Relaxed structures from a DFT study of interstitial H in amorphous In-Ga oxide (In:Ga = 1:1)

They can include metastable forms and reference structures, such as a clean host or a free molecule. Learned potentials proposed many of the starting structures, and made any amorphous part.

A periodic cell (Ga36HIn36O108, charge +1), relaxed in r2SCAN:
181
Lattice="13.2648 0 0 0 13.2648 0 0 0 13.2648" pbc="T T T"
Ga 10.205 4.788 0.005
In 3.825 0.237 0.088
Ga 6.935 3.243 0.324
In 3.276 3.372 0.305
O 8.078 4.714 0.363
O 1.153 3.719 0.465
O 8.007 1.793 0.705
Ga 7.048 6.189 0.806
O 7.646 11.986 0.835
In 12.608 2.544 0.863
O 11.874 8.3 0.912
In 7.533 9.75 0.946
O 9.596 9.944 0.915
O 8.109 7.704 0.957
O 5.301 3.236 1.107
O 10.48 3.002 1.161
Ga 10.468 11.546 1.307
O 2.852 1.499 1.432
O 3.283 5.195 1.404
In 4.104 10.028 1.374
O 4.495 12.064 1.416
In 0.605 8.465 1.508
O 3.99 7.998 1.591
O 1.871 10.191 1.641
In 0.801 12.159 1.574
O 10.372 5.598 1.75
O 13.116 0.776 1.933
In 10.096 7.746 1.954
Ga 6.241 12.185 2.028
O 9.987 13.172 2.033
O 12.097 11.441 2.324
In 1.338 4.795 2.419
O 6.351 5.87 2.507
O 0.667 6.713 2.538
In 8.412 1.192 2.693
O 12.685 3.713 2.698
O 6.599 10.483 2.685
O 6.458 0.526 2.825
Ga 10.561 4.016 2.808
In 4.817 4.269 2.87
Ga 2.468 1.704 3.197
In 11.585 0.27 3.313
O 2.783 3.499 3.338
O 10.489 9.469 3.334
O 1.595 12.182 3.538
O 9.096 2.951 3.577
In 4.222 7.584 3.593
O 4.149 9.871 3.601
O 0.214 9.222 3.676
O 8.973 7.411 3.816
Ga 7.23 6.696 3.899
In 2.124 10.155 3.938
Ga 12.042 10.34 3.91
O 5.869 3.03 4.303
O 4.242 5.619 4.348
O 3.521 0.882 4.44
O 6.092 7.994 4.475
In 5.535 0.965 4.647
O 1.018 1.649 4.593
O 10.921 4.407 4.622
In 0.384 7.16 4.572
O 8.96 0.496 4.717
O 11.435 1.778 4.677
O 2.424 7.919 4.657
In 5.995 10.158 4.681
In 12.841 3.401 4.818
O 1.102 5.133 4.761
Ga 9.615 9.084 4.875
O 12.382 12.127 4.854
Ga 0.741 13.058 4.897
O 7.742 5.431 5.147
O 6.109 12.283 5.231
Ga 9.661 2.217 5.263
In 9.867 6.035 5.296
O 11.736 7.078 5.281
Ga 2.85 5.169 5.448
O 8.182 10.182 5.4
Ga 6.839 3.906 5.575
O 11.38 9.848 5.717
In 8.106 12.284 5.882
O 2.282 10.106 6.023
In 2.636 1.617 6.237
O 7.923 2.601 6.325
O 9.514 7.996 6.432
O 1.668 13.029 6.485
O 2.677 3.7 6.58
Ga 2.562 8.284 6.553
O 4.678 1.541 6.836
O 3.368 6.512 6.753
O 5.855 9.489 6.776
O 12.874 3.908 6.944
O 0.806 7.727 6.935
In 11.74 11.448 6.938
O 5.698 4.38 7.027
O 10.331 2.463 7.147
In 11.623 8.084 7.088
In 7.767 8.836 7.236
Ga 2.182 11.43 7.228
O 9.79 12.326 7.247
O 12.179 0.167 7.307
O 9.915 5.305 7.251
In 5.215 6.351 7.607
Ga 11.176 4.047 7.706
Ga 1.235 3.756 7.808
O 3.916 11.696 7.779
O 7.053 12.328 7.85
O 7.177 6.888 7.858
Ga 4.991 3.006 7.996
Ga 10.631 0.863 8.075
O 3.48 8.83 8.149
Ga 4.818 10.127 8.093
O 0.535 11.231 8.087
O 1.498 1.972 8.229
Ga 8.108 2.411 8.182
In 5.281 13.261 8.163
Ga 8.583 5.802 8.468
Ga 0.799 6.792 8.544
O 11.479 9.73 8.537
O 12.246 6.787 8.605
O 8.429 10.116 8.667
Ga 8.629 12.185 8.784
In 0.225 0.177 8.851
O 8.935 0.904 8.888
O 6.378 2.066 8.858
O 1.727 5.217 8.865
O 8.336 4.029 9.114
O 3.863 3.423 9.423
O 11.35 4.2 9.514
O 9.554 7.037 9.461
Ga 9.948 9.815 9.618
O 11.637 1.046 9.723
O 4.774 6.077 9.656
In 0.031 9.995 9.735
O 4.239 0.668 9.755
O 1.365 8.005 9.844
O 5.043 10.158 9.944
Ga 3.261 5.083 10.034
O 9.874 11.66 10.078
O 1.697 0.06 10.222
In 2.477 1.937 10.232
In 3.231 9.002 10.262
In 11.336 6.13 10.37
O 12.827 11.885 10.673
O 7.524 5.861 10.847
In 5.507 1.759 10.909
In 11.803 2.786 10.942
O 0.721 3.005 10.887
O 1.838 10.393 10.858
Ga 8.094 4.124 10.988
Ga 8.708 7.359 11.139
O 7.005 8.259 11.083
H 8.325 11.167 11.063
O 0.026 5.983 11.185
Ga 5.805 6.777 11.16
O 12.47 8.769 11.245
O 9.614 9.054 11.251
Ga 6.207 9.897 11.339
O 7.4 11.397 11.275
Ga 1.289 12.041 11.432
In 11.041 12.87 11.37
Ga 0.621 7.646 11.573
O 4.203 7.822 11.571
O 6.704 3.173 11.722
O 9.601 3.413 11.836
O 2.69 5.009 11.786
O 9.097 0.374 12.024
Ga 0.718 4.482 12.037
O 3.624 1.986 12.055
O 10.079 6.313 12.074
O 5.802 0.306 12.393
O 11.509 1.376 12.548
Ga 7.503 12.909 12.548
O 12.064 4.151 12.614
In 11.092 9.45 12.651
O 5.624 6.107 12.901
O 11.355 11.518 12.948
Ga 9.66 1.874 13.032
O 1.618 7.737 13.053
O 5.729 9.909 13.122
O 1.892 12.525 13.071
In 3.547 6.727 13.255

A periodic cell (Ga36HIn36O108, charge +1), relaxed in HSE06:
181
Lattice="13.2648 0 0 0 13.2648 0 0 0 13.2648" pbc="T T T"
In 3.541 6.742 -0.001
In 3.819 0.233 0.092
Ga 6.935 3.244 0.334
In 3.269 3.361 0.322
O 1.149 3.715 0.448
O 8.063 4.72 0.364
O 8.024 1.813 0.73
Ga 7.043 6.191 0.819
O 7.637 11.978 0.831
In 12.611 2.547 0.856
O 11.86 8.311 0.921
O 9.585 9.933 0.93
O 8.099 7.706 1
In 7.527 9.745 0.968
O 5.3 3.251 1.113
O 10.497 2.997 1.161
Ga 10.465 11.531 1.32
O 2.864 1.491 1.437
O 3.272 5.193 1.377
In 4.101 10.025 1.393
O 4.502 12.052 1.397
In 0.593 8.458 1.508
O 3.985 8.002 1.605
O 1.867 10.173 1.648
In 0.814 12.143 1.58
O 10.368 5.597 1.728
O 13.107 0.756 1.894
In 10.089 7.744 1.959
Ga 6.239 12.184 2.022
O 9.98 13.13 2.094
O 12.111 11.424 2.309
In 1.34 4.802 2.403
O 6.364 5.856 2.521
O 0.671 6.715 2.541
In 8.421 1.182 2.702
O 12.722 3.704 2.684
O 6.592 10.49 2.691
O 6.472 0.517 2.828
Ga 10.544 4.016 2.791
In 4.822 4.271 2.874
Ga 2.477 1.719 3.198
In 11.613 0.272 3.294
O 2.788 3.509 3.3
O 10.5 9.457 3.347
O 1.607 12.164 3.531
O 9.104 2.94 3.583
In 4.218 7.589 3.601
O 4.145 9.871 3.611
O 0.22 9.22 3.682
O 8.983 7.403 3.829
Ga 7.235 6.693 3.909
In 2.124 10.142 3.949
Ga 12.05 10.338 3.905
O 5.867 3.025 4.318
O 4.223 5.623 4.323
O 3.531 0.91 4.444
O 6.091 7.998 4.456
In 5.538 0.956 4.634
O 1.025 1.641 4.573
O 11.43 1.782 4.64
O 10.948 4.447 4.57
In 0.387 7.154 4.568
O 8.915 0.505 4.74
O 2.424 7.917 4.668
In 5.996 10.156 4.681
In 12.836 3.403 4.792
O 1.108 5.14 4.753
O 12.396 12.138 4.835
Ga 9.622 9.087 4.883
Ga 0.764 13.053 4.883
O 7.749 5.427 5.151
O 6.111 12.282 5.223
Ga 9.658 2.192 5.262
In 9.888 6.04 5.292
O 11.753 7.09 5.304
Ga 2.849 5.181 5.446
O 8.187 10.183 5.399
Ga 6.846 3.903 5.582
O 11.392 9.863 5.722
In 8.095 12.276 5.886
O 2.283 10.102 6.03
In 2.639 1.617 6.238
O 7.937 2.621 6.348
O 9.525 8.006 6.438
O 1.691 13.025 6.464
O 2.665 3.696 6.557
Ga 2.563 8.277 6.563
O 3.401 6.514 6.742
O 5.876 9.511 6.783
O 4.666 1.528 6.858
O 12.878 3.902 6.918
In 11.741 11.457 6.93
O 5.697 4.362 7.037
O 0.816 7.72 6.952
O 10.364 2.448 7.114
In 11.632 8.101 7.093
O 9.922 5.285 7.23
In 7.772 8.831 7.236
Ga 2.185 11.431 7.228
O 9.792 12.329 7.237
O 12.183 0.151 7.328
In 5.22 6.318 7.629
Ga 11.185 4.03 7.685
Ga 1.235 3.756 7.79
O 7.177 6.879 7.839
O 3.918 11.684 7.794
O 7.053 12.361 7.853
Ga 4.988 2.991 8.007
Ga 10.637 0.87 8.071
Ga 4.817 10.113 8.099
O 0.545 11.251 8.1
O 1.496 1.975 8.223
Ga 8.086 2.411 8.197
O 3.481 8.825 8.156
In 5.266 13.252 8.176
Ga 8.584 5.783 8.434
O 11.491 9.749 8.543
Ga 0.79 6.803 8.562
O 12.238 6.821 8.622
O 8.446 10.119 8.646
O 1.716 5.222 8.848
Ga 8.635 12.199 8.766
In 0.221 0.182 8.868
O 8.944 0.914 8.873
O 6.37 2.069 8.882
O 8.331 4.031 9.12
O 3.842 3.43 9.409
O 11.364 4.177 9.494
O 9.544 6.99 9.45
Ga 9.955 9.84 9.614
O 11.635 1.046 9.723
O 4.764 6.077 9.665
In 0.033 10.025 9.75
O 4.242 0.685 9.759
O 1.362 8.009 9.861
O 5.044 10.136 9.95
Ga 3.245 5.087 10.026
O 9.848 11.673 10.085
O 1.68 0.092 10.241
In 2.479 1.95 10.231
In 11.323 6.094 10.35
In 3.225 9.004 10.263
O 12.829 11.906 10.693
O 1.856 10.423 10.825
In 5.5 1.753 10.929
In 11.823 2.78 10.935
O 0.724 3.013 10.874
O 7.503 5.86 10.866
Ga 8.079 4.131 10.996
H 8.304 11.175 11.04
Ga 8.706 7.345 11.112
O 7.007 8.256 11.089
O 13.263 5.994 11.195
Ga 5.796 6.783 11.175
O 9.644 9.026 11.221
O 12.51 8.838 11.287
O 7.386 11.386 11.285
Ga 6.198 9.885 11.354
Ga 1.299 12.052 11.432
In 11.026 12.875 11.376
Ga 0.607 7.651 11.579
O 4.187 7.823 11.571
O 6.707 3.156 11.731
O 9.589 3.429 11.841
O 2.669 5.021 11.768
O 9.081 0.383 12.03
Ga 0.723 4.488 12.023
O 10.078 6.302 12.047
O 3.62 1.989 12.063
O 5.798 0.303 12.4
O 11.494 1.384 12.534
Ga 7.497 12.893 12.544
O 12.063 4.138 12.599
In 11.075 9.447 12.655
O 5.617 6.138 12.919
O 11.296 11.511 12.938
Ga 9.652 1.892 13.02
O 1.603 7.728 13.06
O 5.735 9.892 13.139
O 1.9 12.506 13.08
Ga 10.212 4.793 13.252

A periodic cell (Ga36HIn36O108, charge -1), relaxed in r2SCAN:
181
Lattice="13.2648 0 0 0 13.2648 0 0 0 13.2648" pbc="T T T"
In 3.778 0.304 0.208
In 3.334 3.413 0.236
Ga 6.924 3.114 0.315
O 8.035 4.626 0.323
O 1.22 3.752 0.396
O 7.595 11.915 0.617
O 8.115 1.792 0.795
Ga 7.044 6.111 0.754
In 7.49 9.709 0.822
In 12.771 2.515 0.914
O 8.077 7.647 0.913
O 11.849 8.236 0.886
O 9.572 9.837 0.908
O 5.308 3.233 1.118
In 4.109 9.984 1.342
Ga 10.477 11.42 1.34
O 3.331 5.178 1.428
O 4.436 12.022 1.425
O 2.804 1.618 1.494
O 10.668 2.66 1.45
In 0.572 8.428 1.526
O 3.991 7.957 1.608
O 1.877 10.12 1.639
In 0.827 12.07 1.595
O 10.304 5.488 1.652
Ga 6.233 12.178 1.849
O 13.157 0.674 1.927
In 10.054 7.745 1.9
O 9.925 12.962 2.183
O 12.144 11.347 2.291
In 1.468 4.822 2.455
O 6.407 5.828 2.49
O 0.661 6.697 2.574
O 6.641 10.506 2.595
O 13.131 3.544 2.726
O 6.459 0.426 2.818
In 8.409 1.097 2.769
Ga 10.279 3.939 2.762
In 4.902 4.242 2.893
In 11.606 0.265 3.259
Ga 2.484 1.792 3.27
O 10.516 9.476 3.326
O 2.917 3.561 3.529
In 4.308 7.585 3.604
O 4.211 9.856 3.584
O 1.624 12.099 3.558
O 8.937 2.945 3.666
O 0.236 9.197 3.717
O 9.04 7.374 3.763
Ga 7.291 6.673 3.862
Ga 12.075 10.334 3.923
In 2.179 10.093 3.951
O 5.923 2.956 4.311
O 3.545 0.861 4.435
O 11.013 4.494 4.366
O 4.377 5.629 4.372
O 6.205 8.023 4.409
O 1.04 1.61 4.632
O 11.369 1.805 4.573
In 0.429 7.147 4.627
O 2.493 7.912 4.635
In 6.079 10.206 4.618
In 5.567 0.883 4.659
O 8.839 0.491 4.813
In 12.838 3.387 4.77
O 1.162 5.155 4.795
O 12.391 12.131 4.822
Ga 9.635 9.099 4.859
Ga 0.778 13.013 4.891
O 7.797 5.411 5.114
Ga 9.626 2.139 5.314
In 9.947 6.015 5.259
Ga 2.932 5.071 5.379
O 11.786 7.07 5.362
O 8.22 10.191 5.407
O 6.155 12.258 5.362
Ga 6.882 3.887 5.552
O 11.38 9.863 5.727
O 2.365 10.065 6.038
In 8.153 12.251 6.115
In 2.659 1.562 6.261
O 7.983 2.664 6.39
O 9.515 7.959 6.376
Ga 2.645 8.237 6.543
O 1.721 12.961 6.472
O 2.73 3.653 6.572
O 3.399 6.452 6.72
O 5.859 9.468 6.709
O 4.692 1.484 6.846
O 12.91 3.906 6.899
O 0.872 7.74 6.906
In 11.732 11.486 6.943
O 5.71 4.33 6.991
O 10.448 2.404 7.08
In 11.567 8.149 7.121
O 9.954 5.218 7.191
In 7.756 8.762 7.197
Ga 2.208 11.377 7.249
O 12.281 0.191 7.284
O 9.892 12.447 7.267
In 5.229 6.29 7.586
Ga 11.221 3.975 7.697
Ga 1.279 3.748 7.776
O 7.199 6.795 7.791
O 3.935 11.635 7.828
Ga 4.964 2.982 7.986
O 7.145 12.453 7.985
Ga 10.643 0.798 8.052
Ga 4.874 10.068 8.085
O 0.562 11.193 8.105
O 1.508 1.957 8.216
Ga 8.046 2.491 8.235
O 3.56 8.741 8.155
In 5.281 13.215 8.198
Ga 8.616 5.736 8.397
Ga 0.834 6.819 8.503
O 12.279 6.866 8.591
O 11.396 9.823 8.558
O 8.225 9.948 8.718
O 1.719 5.23 8.836
In 0.248 0.184 8.866
O 6.346 2.106 8.868
O 9.021 1.137 8.977
O 8.378 4.052 9.183
O 3.775 3.437 9.332
O 9.558 6.947 9.4
Ga 8.279 12.731 9.434
O 11.398 4.191 9.502
O 4.831 5.995 9.631
Ga 9.773 10.041 9.582
O 4.211 0.675 9.746
O 11.661 1.018 9.724
In 13.259 9.988 9.742
O 1.393 8.005 9.832
O 5.079 10.123 9.937
Ga 3.266 5.088 9.999
O 9.779 11.833 10.067
In 2.513 1.942 10.236
O 1.675 0.081 10.274
In 11.358 6.154 10.303
In 3.263 9.023 10.264
O 12.834 11.857 10.711
O 7.027 13.102 10.721
O 0.731 3.029 10.845
In 11.843 2.768 10.943
O 1.841 10.384 10.867
In 5.63 1.492 10.96
O 7.547 5.825 10.951
Ga 8.691 7.374 11.031
O 6.963 8.173 11.036
Ga 8.111 4.101 11.081
O 9.647 9.035 11.138
O 0.026 5.973 11.171
Ga 5.791 6.719 11.157
O 12.506 8.742 11.25
Ga 6.34 9.899 11.277
H 7.568 10.816 11.433
In 11.087 12.858 11.422
O 4.128 7.702 11.507
Ga 1.305 12.029 11.456
Ga 0.66 7.627 11.554
O 6.758 3.044 11.712
O 2.714 5.007 11.756
O 9.678 3.427 11.93
Ga 0.749 4.488 12.008
O 10.133 6.4 12.02
O 3.617 1.966 12.051
O 9.285 0.389 12.23
Ga 7.522 13.135 12.532
O 11.677 1.399 12.567
In 11.055 9.38 12.595
O 12.07 4.156 12.674
O 5.804 0.594 12.909
O 5.58 6.057 12.898
O 11.33 11.434 12.959
Ga 10.318 4.895 13.134
O 1.597 7.685 13.075
O 5.649 9.8 13.062
O 1.892 12.518 13.103
Ga 9.821 1.89 13.174
In 3.541 6.72 13.26

A periodic cell (Ga36HIn36O108, charge -1), relaxed in HSE06:
181
Lattice="13.2648 0 0 0 13.2648 0 0 0 13.2648" pbc="T T T"
In 3.533 6.731 -0.001
In 3.778 0.3 0.209
Ga 6.912 3.11 0.324
In 3.318 3.396 0.254
O 7.993 4.631 0.309
O 1.211 3.737 0.382
O 7.591 11.911 0.617
O 8.123 1.813 0.817
Ga 7.03 6.115 0.766
In 7.487 9.707 0.846
In 12.772 2.514 0.913
O 8.065 7.651 0.949
O 11.832 8.245 0.897
O 9.564 9.835 0.924
O 5.296 3.238 1.126
Ga 10.476 11.417 1.347
O 10.681 2.68 1.434
O 3.311 5.175 1.402
In 4.103 9.98 1.356
O 4.443 12.01 1.404
O 2.81 1.599 1.496
In 0.562 8.419 1.526
O 10.29 5.487 1.629
O 3.984 7.96 1.617
O 1.869 10.104 1.644
In 0.834 12.06 1.6
Ga 6.23 12.174 1.846
O 13.143 0.658 1.903
In 10.042 7.75 1.907
O 9.933 12.948 2.217
O 12.152 11.332 2.28
In 1.474 4.831 2.456
O 6.412 5.815 2.502
O 0.662 6.7 2.58
O 6.64 10.512 2.604
O 13.165 3.53 2.723
Ga 10.263 3.942 2.747
O 6.471 0.417 2.816
In 8.415 1.084 2.772
In 4.902 4.238 2.899
In 11.624 0.26 3.255
Ga 2.486 1.798 3.268
O 10.521 9.469 3.341
O 2.92 3.561 3.493
O 1.632 12.083 3.55
In 4.304 7.591 3.606
O 4.208 9.857 3.589
O 8.949 2.928 3.66
O 0.241 9.194 3.724
O 9.049 7.363 3.771
Ga 7.294 6.67 3.867
Ga 12.082 10.331 3.919
In 2.179 10.083 3.957
O 5.923 2.949 4.321
O 11.018 4.509 4.334
O 4.352 5.633 4.347
O 3.552 0.881 4.437
O 6.202 8.024 4.391
In 5.565 0.872 4.641
O 1.046 1.598 4.618
O 11.368 1.802 4.553
In 0.431 7.148 4.628
O 2.497 7.916 4.643
In 6.081 10.202 4.62
In 12.827 3.381 4.749
O 8.813 0.495 4.824
O 1.173 5.168 4.787
O 12.404 12.134 4.807
Ga 9.639 9.106 4.87
Ga 0.798 13.004 4.882
O 7.803 5.404 5.11
Ga 9.625 2.124 5.31
In 9.963 6.016 5.258
O 6.163 12.257 5.345
Ga 2.932 5.097 5.39
O 11.797 7.071 5.381
O 8.221 10.192 5.412
Ga 6.89 3.881 5.555
O 11.39 9.87 5.734
O 2.358 10.067 6.04
In 8.146 12.248 6.119
In 2.657 1.565 6.257
O 8.002 2.684 6.405
O 9.521 7.965 6.378
Ga 2.646 8.239 6.549
O 1.739 12.959 6.457
O 2.717 3.654 6.551
O 3.439 6.465 6.715
O 5.873 9.476 6.72
O 4.676 1.475 6.863
O 12.91 3.893 6.874
O 0.886 7.723 6.911
In 11.728 11.484 6.944
O 5.708 4.314 6.993
O 10.467 2.383 7.062
In 11.566 8.158 7.124
O 9.96 5.204 7.18
In 7.758 8.754 7.2
Ga 2.212 11.379 7.25
O 12.282 0.165 7.306
O 9.892 12.445 7.252
In 5.242 6.258 7.608
Ga 11.225 3.954 7.678
Ga 1.277 3.747 7.761
O 7.203 6.784 7.777
O 3.943 11.632 7.829
Ga 10.642 0.789 8.048
Ga 4.963 2.968 7.992
O 7.136 12.468 7.983
Ga 4.872 10.062 8.089
O 0.578 11.207 8.123
O 1.508 1.959 8.209
Ga 8.04 2.497 8.246
O 3.543 8.761 8.161
In 5.271 13.214 8.203
Ga 8.618 5.72 8.385
Ga 0.829 6.83 8.516
O 12.276 6.896 8.604
O 11.411 9.834 8.563
O 8.252 9.937 8.702
O 1.712 5.235 8.818
In 0.246 0.192 8.88
O 6.345 2.107 8.873
O 9.021 1.136 8.96
O 8.373 4.055 9.197
O 3.763 3.443 9.319
O 9.556 6.921 9.394
Ga 8.275 12.739 9.428
O 11.41 4.168 9.484
O 4.816 6.004 9.64
Ga 9.782 10.05 9.585
O 11.659 1.018 9.723
O 4.223 0.687 9.754
O 1.388 8.008 9.847
In 13.261 10.021 9.761
O 5.075 10.107 9.942
Ga 3.252 5.088 9.992
O 9.774 11.841 10.067
In 2.523 1.948 10.236
O 1.668 0.104 10.282
In 11.35 6.119 10.278
In 3.254 9.026 10.265
O 12.84 11.881 10.733
O 7.036 13.108 10.723
O 0.739 3.036 10.83
O 1.855 10.408 10.848
In 11.868 2.76 10.935
In 5.637 1.484 10.97
O 7.532 5.833 10.953
Ga 8.691 7.369 11.013
O 6.965 8.174 11.039
Ga 8.097 4.116 11.108
O 9.666 9.022 11.127
O 0.005 5.982 11.175
Ga 5.782 6.732 11.167
O 12.54 8.808 11.292
Ga 6.324 9.889 11.293
H 7.554 10.818 11.437
In 11.076 12.866 11.429
O 4.115 7.714 11.511
Ga 1.317 12.043 11.457
Ga 0.644 7.632 11.558
O 6.758 3.031 11.719
O 2.697 5.014 11.741
O 9.671 3.447 11.941
Ga 0.758 4.492 11.995
O 10.14 6.385 11.991
O 3.613 1.966 12.059
O 9.28 0.401 12.243
Ga 7.525 13.123 12.529
O 11.668 1.41 12.554
In 11.044 9.383 12.603
O 12.08 4.149 12.653
O 5.801 0.58 12.903
O 5.57 6.091 12.908
O 11.285 11.433 12.951
Ga 10.354 4.902 13.117
O 1.58 7.673 13.081
O 5.656 9.792 13.085
O 1.899 12.504 13.111
Ga 9.813 1.914 13.167

A periodic cell (Ga36In36O108), relaxed in r2SCAN:
180
Lattice="13.2648 0 0 0 13.2648 0 0 0 13.2648" pbc="T T T"
In 3.774 0.331 0.206
In 3.348 3.435 0.241
Ga 6.92 3.101 0.305
O 7.995 4.637 0.291
O 1.243 3.776 0.392
O 7.629 11.907 0.605
Ga 7.029 6.12 0.748
O 8.131 1.809 0.809
In 12.79 2.521 0.922
O 8.075 7.655 0.882
O 11.858 8.229 0.865
In 7.537 9.719 0.883
O 9.601 9.842 0.934
O 5.31 3.252 1.115
Ga 10.496 11.441 1.343
O 3.347 5.222 1.411
In 4.098 10.04 1.431
O 4.438 12.066 1.437
O 2.799 1.643 1.492
O 10.685 2.664 1.473
In 0.571 8.449 1.52
O 10.29 5.495 1.644
O 4.058 7.998 1.574
In 0.829 12.085 1.603
O 1.879 10.13 1.657
Ga 6.247 12.207 1.822
O 13.161 0.683 1.943
In 10.07 7.74 1.907
O 9.935 12.982 2.18
O 12.152 11.344 2.289
In 1.48 4.842 2.439
O 6.392 5.856 2.477
O 0.668 6.714 2.554
O 6.611 10.529 2.594
O 13.154 3.552 2.721
O 6.476 0.438 2.812
In 8.42 1.115 2.781
Ga 10.275 3.949 2.768
In 4.909 4.256 2.894
In 11.602 0.294 3.272
Ga 2.476 1.815 3.27
O 10.517 9.462 3.331
O 2.921 3.586 3.525
In 4.303 7.588 3.585
O 4.192 9.867 3.619
O 1.625 12.105 3.564
O 8.935 2.963 3.683
O 0.221 9.197 3.715
O 9.026 7.375 3.755
Ga 7.278 6.683 3.864
Ga 12.064 10.34 3.924
In 2.151 10.097 3.972
O 5.916 2.97 4.315
O 3.542 0.879 4.426
O 11.022 4.525 4.352
O 4.379 5.641 4.374
O 6.194 8.04 4.397
In 5.563 0.893 4.646
O 1.038 1.623 4.63
O 11.368 1.83 4.593
In 0.406 7.148 4.611
O 2.484 7.909 4.613
In 6.074 10.219 4.629
O 8.857 0.49 4.814
In 12.839 3.409 4.763
O 1.148 5.162 4.784
O 12.382 12.146 4.819
Ga 9.619 9.103 4.857
Ga 0.772 13.029 4.886
O 7.775 5.426 5.124
Ga 9.62 2.144 5.329
In 9.931 6.019 5.263
O 11.762 7.089 5.348
Ga 2.922 5.057 5.356
O 8.209 10.201 5.405
O 6.143 12.272 5.364
Ga 6.871 3.894 5.565
O 11.364 9.879 5.728
O 2.33 10.052 6.05
In 8.146 12.261 6.115
In 2.657 1.564 6.256
O 7.961 2.653 6.39
O 9.494 7.964 6.375
Ga 2.631 8.217 6.514
O 1.71 12.968 6.47
O 2.708 3.651 6.56
O 3.378 6.433 6.716
O 5.861 9.473 6.718
O 4.687 1.493 6.85
O 12.887 3.905 6.897
O 0.858 7.731 6.884
In 11.714 11.509 6.93
O 5.71 4.338 7.019
O 10.405 2.409 7.112
In 11.549 8.163 7.108
O 9.939 5.228 7.2
In 7.753 8.77 7.216
Ga 2.178 11.379 7.242
O 12.259 0.21 7.293
O 9.872 12.449 7.289
In 5.21 6.305 7.574
Ga 11.204 3.978 7.706
Ga 1.257 3.736 7.76
O 7.175 6.806 7.843
O 3.909 11.617 7.829
Ga 4.977 2.974 8.002
O 7.124 12.457 7.976
Ga 10.622 0.8 8.078
O 3.576 8.706 8.115
Ga 4.87 10.066 8.087
O 0.532 11.2 8.102
O 1.509 1.957 8.224
Ga 8.055 2.475 8.233
In 5.255 13.201 8.172
Ga 8.608 5.741 8.417
Ga 0.802 6.797 8.465
O 12.254 6.857 8.561
O 11.355 9.821 8.558
O 8.199 9.977 8.727
O 1.688 5.218 8.822
In 0.24 0.2 8.865
O 6.355 2.094 8.883
O 8.998 1.115 9.011
O 8.398 4.037 9.181
O 3.785 3.453 9.342
O 9.548 6.978 9.408
Ga 8.256 12.693 9.43
O 11.398 4.196 9.512
Ga 9.744 10.04 9.594
O 4.215 0.671 9.742
O 11.657 1.038 9.735
O 4.759 6.078 9.659
In 13.175 10.027 9.742
O 1.356 7.958 9.82
Ga 3.218 5.084 9.977
O 4.987 10.163 9.953
In 3.12 9.035 10.146
O 9.76 11.823 10.098
In 2.526 1.937 10.236
O 1.673 0.081 10.272
In 11.352 6.165 10.286
O 12.809 11.892 10.708
O 7.015 12.955 10.761
O 0.763 3.06 10.855
O 7.601 5.793 10.916
O 1.75 10.372 10.87
In 5.661 1.438 10.953
In 11.871 2.779 10.952
Ga 8.15 4.054 11.077
Ga 5.883 6.565 11.094
Ga 8.717 7.392 11.06
O 6.951 8.138 11.063
O 0.001 5.983 11.184
O 12.447 8.726 11.216
O 9.571 9.087 11.188
In 11.069 12.883 11.422
Ga 5.67 9.365 11.456
Ga 1.279 12.043 11.46
Ga 0.617 7.64 11.555
O 4.256 8.029 11.554
O 6.779 3.014 11.695
O 2.72 5.125 11.749
O 3.636 1.987 12.049
O 9.709 3.444 11.951
Ga 0.75 4.517 12.021
O 10.146 6.419 12.022
O 9.284 0.439 12.217
Ga 7.546 13.153 12.546
O 11.693 1.412 12.578
In 11.043 9.395 12.6
O 12.094 4.163 12.693
O 5.558 6.09 12.85
O 5.828 0.615 12.932
O 1.614 7.736 13.04
O 11.322 11.449 12.953
Ga 10.357 4.915 13.131
O 1.894 12.518 13.102
Ga 9.842 1.908 13.196
In 3.543 6.775 13.231
O 5.699 9.947 13.153
